Relaxed structures: KNa2H3

In KNa2H3, a fraction x of the K atoms was replaced by Rb. Every composition used one cell of 12 atoms with 2 of these sites, and the atoms and the lattice relaxed.

KNa2H3 (Immm), relaxed in r2SCAN+D4 (our DFT code):
{"group": "Immm", "cell": {"a": 3.67, "b": 4.686, "c": 11.87}, "sites": [["H", "2c", 0, 0, 0.5], ["H", "4j", 0, 0.5, 0.3052], ["K", "2a", 0, 0, 0], ["Na", "4i", 0, 0, 0.3125]]}

RbKNa4H6 (C2/m), relaxed in PBEsol (our DFT code):
{"group": "C2/m", "cell": {"a": 6.021, "b": 11.904, "c": 6.021, "beta": 103.14}, "sites": [["H", "2b", 0, 0.5, 0], ["H", "2c", 0, 0, 0.5], ["H", "8j", 0.246, 0.3023, 0.7484], ["K", "2d", 0, 0.5, 0.5], ["Na", "4g", 0, 0.3123, 0], ["Na", "4h", 0, 0.1881, 0.5], ["Rb", "2a", 0, 0, 0]]}

RbKNa4H6 (C2/m), relaxed in r2SCAN+D4 (our DFT code):
{"group": "C2/m", "cell": {"a": 6.035, "b": 11.892, "c": 6.035, "beta": 102.8}, "sites": [["H", "2b", 0, 0.5, 0], ["H", "2c", 0, 0, 0.5], ["H", "8j", 0.2456, 0.3003, 0.7483], ["K", "2d", 0, 0.5, 0.5], ["Na", "4g", 0, 0.3119, 0], ["Na", "4h", 0, 0.1884, 0.5], ["Rb", "2a", 0, 0, 0]]}

RbKNa4H6 (C2/m), relaxed in LDA (SIESTA):
{"group": "C2/m", "cell": {"a": 5.897, "b": 11.684, "c": 5.897, "beta": 103.35}, "sites": [["H", "2b", 0, 0.5, 0], ["H", "2c", 0, 0, 0.5], ["H", "8j", 0.2458, 0.3034, 0.7482], ["K", "2d", 0, 0.5, 0.5], ["Na", "4g", 0, 0.3122, 0], ["Na", "4h", 0, 0.1881, 0.5], ["Rb", "2a", 0, 0, 0]]}

RbNa2H3 (Immm), relaxed in r2SCAN+D4 (our DFT code):
{"group": "Immm", "cell": {"a": 3.857, "b": 4.738, "c": 11.899}, "sites": [["H", "2c", 0, 0, 0.5], ["H", "4j", 0, 0.5, 0.2952], ["Na", "4i", 0, 0, 0.3111], ["Rb", "2a", 0, 0, 0]]}

RbNa2H3 (Immm), relaxed in LDA (SIESTA):
{"group": "Immm", "cell": {"a": 3.743, "b": 4.646, "c": 11.695}, "sites": [["H", "2c", 0, 0, 0.5], ["H", "4j", 0, 0.5, 0.2986], ["Na", "4i", 0, 0, 0.3114], ["Rb", "2a", 0, 0, 0]]}
